Relaxed structures from a DFT study of BO adsorbed on Si-terminated Mo3Si(110)

They can include metastable forms and reference structures, such as a clean host or a free molecule. Learned potentials proposed many of the starting structures, and made any amorphous part.

A slab (BMo48OSi24), relaxed in rev-vdW-DF2 with the first 32 atoms held:
74
Lattice="11.9807 0 0 -3.9936 11.2955 0 0 0 22.5" pbc="T T F"
Si 5.99 0 6
Si 9.984 1.412 6
Si 1.997 2.824 6
Si 5.99 4.236 6
Si -1.997 5.648 6
Si 1.997 7.06 6
Si 5.99 8.472 6
Si -1.997 9.884 6
Mo 0.499 0.706 6.865
Mo 3.494 0.706 6.865
Mo -0.499 3.53 6.865
Mo 8.486 3.53 6.865
Mo 4.493 6.354 6.865
Mo 7.488 6.354 6.865
Mo 0.499 9.178 6.865
Mo 3.494 9.178 6.865
Mo 7.987 0.706 7.729
Mo 5.99 2.118 7.729
Mo 3.994 3.53 7.729
Mo 1.997 4.942 7.729
Mo 0 6.354 7.729
Mo -1.997 7.766 7.729
Mo 7.987 9.178 7.729
Mo 5.99 10.589 7.729
Mo 1.498 2.118 8.594
Mo 10.483 2.118 8.594
Mo 6.489 4.942 8.594
Mo 9.485 4.942 8.594
Mo 2.496 7.766 8.594
Mo 5.491 7.766 8.594
Mo -1.498 10.589 8.594
Mo 1.498 10.589 8.594
Si 0.01 0.014 9.443
Si 3.986 1.393 9.443
Si 7.997 2.838 9.443
Si -0.006 4.228 9.445
Si 4.009 5.648 9.427
Si 7.972 7.046 9.443
Si -0.005 8.486 9.427
Si 3.988 9.876 9.44
Mo 9.439 0.642 10.291
Mo 6.571 0.775 10.33
Mo 5.434 3.438 10.315
Mo 2.553 3.61 10.317
Mo 1.446 6.28 10.338
Mo -1.441 6.434 10.317
Mo -2.563 9.093 10.315
Mo 6.527 9.277 10.33
Mo 3.988 7.743 11.103
Mo 1.978 9.165 11.103
Mo 1.992 0.706 11.167
Mo 0.009 2.136 11.172
Mo 9.998 3.545 11.172
Mo 7.989 4.937 11.167
Mo 5.988 6.346 11.169
Mo -0.006 10.585 11.169
Mo 4.448 2.05 12.111
Mo 7.542 2.174 12.103
Mo 0.49 4.928 12.129
Mo 3.528 5.009 12.086
Mo 8.437 7.701 12.112
Mo -0.446 7.82 12.085
Mo 7.523 10.659 12.103
Mo 4.396 10.452 12.171
Si 6.032 0.057 12.708
Si 9.932 1.338 12.675
Si 2.05 2.893 12.695
Si 5.94 4.165 12.685
Si -1.949 5.721 12.695
Si 6.03 8.53 12.708
Si -2.046 9.812 12.685
Si 1.99 7.049 12.823
B 3.325 8.939 13.244
O 2.717 8.079 14.089

A slab (BMo48OSi24), relaxed in rev-vdW-DF2 with the first 32 atoms held:
74
Lattice="11.9807 0 0 -3.9936 11.2955 0 0 0 22.5" pbc="T T F"
Si 5.99 0 6
Si 9.984 1.412 6
Si 1.997 2.824 6
Si 5.99 4.236 6
Si -1.997 5.648 6
Si 1.997 7.06 6
Si 5.99 8.472 6
Si -1.997 9.884 6
Mo 0.499 0.706 6.865
Mo 3.494 0.706 6.865
Mo -0.499 3.53 6.865
Mo 8.486 3.53 6.865
Mo 4.493 6.354 6.865
Mo 7.488 6.354 6.865
Mo 0.499 9.178 6.865
Mo 3.494 9.178 6.865
Mo 7.987 0.706 7.729
Mo 5.99 2.118 7.729
Mo 3.994 3.53 7.729
Mo 1.997 4.942 7.729
Mo 0 6.354 7.729
Mo -1.997 7.766 7.729
Mo 7.987 9.178 7.729
Mo 5.99 10.589 7.729
Mo 1.498 2.118 8.594
Mo 10.483 2.118 8.594
Mo 6.489 4.942 8.594
Mo 9.485 4.942 8.594
Mo 2.496 7.766 8.594
Mo 5.491 7.766 8.594
Mo -1.498 10.589 8.594
Mo 1.498 10.589 8.594
Si 0.006 0.008 9.424
Si 3.977 1.401 9.444
Si 7.992 2.836 9.436
Si 0.004 4.221 9.439
Si 4.001 5.657 9.431
Si 7.975 7.051 9.432
Si 0.017 8.484 9.442
Si 3.978 9.874 9.44
Mo 9.417 0.617 10.315
Mo 6.519 0.809 10.317
Mo 5.404 3.457 10.306
Mo 2.577 3.618 10.339
Mo 1.469 6.256 10.325
Mo -1.427 6.439 10.308
Mo -2.553 9.089 10.316
Mo 6.548 9.261 10.316
Mo 1.993 0.69 11.148
Mo -0.017 2.095 11.137
Mo 8.006 4.956 11.136
Mo 9.991 3.526 11.154
Mo 5.981 6.347 11.167
Mo 3.99 7.772 11.17
Mo 2.001 9.192 11.163
Mo -0.003 10.59 11.179
Mo 7.556 2.179 12.092
Mo 0.455 4.847 12.098
Mo 8.443 7.697 12.096
Mo -0.459 7.815 12.113
Mo 4.431 10.522 12.105
Mo 7.529 10.645 12.111
Mo 3.612 5.115 12.211
Mo 4.399 2.093 12.274
Si 6.03 4.146 12.629
Si 6.022 0.086 12.71
Si 9.943 1.337 12.686
Si 1.965 2.829 12.668
Si -1.942 5.708 12.68
Si 1.924 7.016 12.699
Si 6.037 8.538 12.687
Si -2.045 9.818 12.69
B 3.974 3.449 13.873
O 3.652 4.597 14.374

A slab (BMo48OSi24), relaxed in rev-vdW-DF2 with the first 32 atoms held:
74
Lattice="11.9807 0 0 -3.9936 11.2955 0 0 0 22.5" pbc="T T F"
Si 5.99 0 6
Si 9.984 1.412 6
Si 1.997 2.824 6
Si 5.99 4.236 6
Si -1.997 5.648 6
Si 1.997 7.06 6
Si 5.99 8.472 6
Si -1.997 9.884 6
Mo 0.499 0.706 6.865
Mo 3.494 0.706 6.865
Mo -0.499 3.53 6.865
Mo 8.486 3.53 6.865
Mo 4.493 6.354 6.865
Mo 7.488 6.354 6.865
Mo 0.499 9.178 6.865
Mo 3.494 9.178 6.865
Mo 7.987 0.706 7.729
Mo 5.99 2.118 7.729
Mo 3.994 3.53 7.729
Mo 1.997 4.942 7.729
Mo 0 6.354 7.729
Mo -1.997 7.766 7.729
Mo 7.987 9.178 7.729
Mo 5.99 10.589 7.729
Mo 1.498 2.118 8.594
Mo 10.483 2.118 8.594
Mo 6.489 4.942 8.594
Mo 9.485 4.942 8.594
Mo 2.496 7.766 8.594
Mo 5.491 7.766 8.594
Mo -1.498 10.589 8.594
Mo 1.498 10.589 8.594
Si 0.003 0.015 9.443
Si 3.984 1.398 9.439
Si 7.989 2.826 9.435
Si -0.008 4.223 9.437
Si 4.006 5.656 9.443
Si 7.978 7.047 9.437
Si 0.011 8.487 9.438
Si 3.984 9.87 9.439
Mo 9.409 0.641 10.317
Mo 6.543 0.782 10.3
Mo 5.455 3.437 10.317
Mo 2.56 3.614 10.318
Mo 1.44 6.267 10.317
Mo -1.434 6.443 10.317
Mo -2.558 9.095 10.317
Mo 6.548 9.266 10.318
Mo 1.991 0.701 11.162
Mo -0.004 2.119 11.165
Mo 9.986 3.534 11.16
Mo 7.991 4.945 11.16
Mo 5.992 6.35 11.165
Mo 3.991 7.758 11.162
Mo 1.992 9.176 11.164
Mo 0.001 10.584 11.164
Mo 4.439 2.038 12.08
Mo 0.458 4.881 12.108
Mo 3.547 4.993 12.117
Mo 8.443 7.707 12.108
Mo -0.453 7.831 12.107
Mo 4.436 10.512 12.08
Mo 7.519 10.656 12.117
Mo 7.599 2.276 12.204
Si 6.062 0.101 12.679
Si 9.925 1.346 12.708
Si 2.042 2.883 12.686
Si 5.948 4.158 12.708
Si -1.95 5.714 12.688
Si 1.956 6.991 12.688
Si 6.031 8.534 12.686
Si -2.047 9.822 12.688
B 7.666 2.365 14.394
O 7.725 2.446 15.616

A slab (BMo48OSi24), relaxed in rev-vdW-DF2 with the first 32 atoms held:
74
Lattice="11.9807 0 0 -3.9936 11.2955 0 0 0 22.5" pbc="T T F"
Si 5.99 0 6
Si 9.984 1.412 6
Si 1.997 2.824 6
Si 5.99 4.236 6
Si -1.997 5.648 6
Si 1.997 7.06 6
Si 5.99 8.472 6
Si -1.997 9.884 6
Mo 0.499 0.706 6.865
Mo 3.494 0.706 6.865
Mo -0.499 3.53 6.865
Mo 8.486 3.53 6.865
Mo 4.493 6.354 6.865
Mo 7.488 6.354 6.865
Mo 0.499 9.178 6.865
Mo 3.494 9.178 6.865
Mo 7.987 0.706 7.729
Mo 5.99 2.118 7.729
Mo 3.994 3.53 7.729
Mo 1.997 4.942 7.729
Mo 0 6.354 7.729
Mo -1.997 7.766 7.729
Mo 7.987 9.178 7.729
Mo 5.99 10.589 7.729
Mo 1.498 2.118 8.594
Mo 10.483 2.118 8.594
Mo 6.489 4.942 8.594
Mo 9.485 4.942 8.594
Mo 2.496 7.766 8.594
Mo 5.491 7.766 8.594
Mo -1.498 10.589 8.594
Mo 1.498 10.589 8.594
Si 0.011 0.011 9.436
Si 3.983 1.401 9.434
Si 7.985 2.821 9.445
Si -0.017 4.221 9.44
Si 4 5.662 9.436
Si 7.979 7.039 9.44
Si 0.001 8.473 9.449
Si 3.987 9.871 9.434
Mo 9.431 0.62 10.312
Mo 5.428 3.451 10.312
Mo 2.553 3.617 10.312
Mo 1.416 6.277 10.308
Mo -1.443 6.431 10.319
Mo -2.542 9.076 10.308
Mo 6.553 9.261 10.312
Mo 6.525 0.757 10.372
Mo 1.988 0.718 11.149
Mo 4.007 7.761 11.149
Mo 2.003 9.152 11.134
Mo -0.027 10.587 11.134
Mo -0.009 2.124 11.163
Mo 9.976 3.528 11.168
Mo 7.988 4.934 11.168
Mo 5.999 6.347 11.163
Mo 4.45 2.065 12.087
Mo 7.547 2.202 12.092
Mo 0.45 4.875 12.104
Mo 3.557 4.987 12.104
Mo 8.439 7.697 12.103
Mo 4.457 10.533 12.087
Mo 7.509 10.665 12.104
Mo -0.372 7.946 12.179
Si 9.93 1.352 12.696
Si 2.042 2.888 12.684
Si 5.951 4.166 12.696
Si -1.929 5.745 12.688
Si 1.998 6.933 12.655
Si 6.035 8.536 12.684
Si -2.117 9.843 12.655
Si 6.024 0.049 12.805
B 0.869 9.697 13.27
O 0.33 8.937 14.169
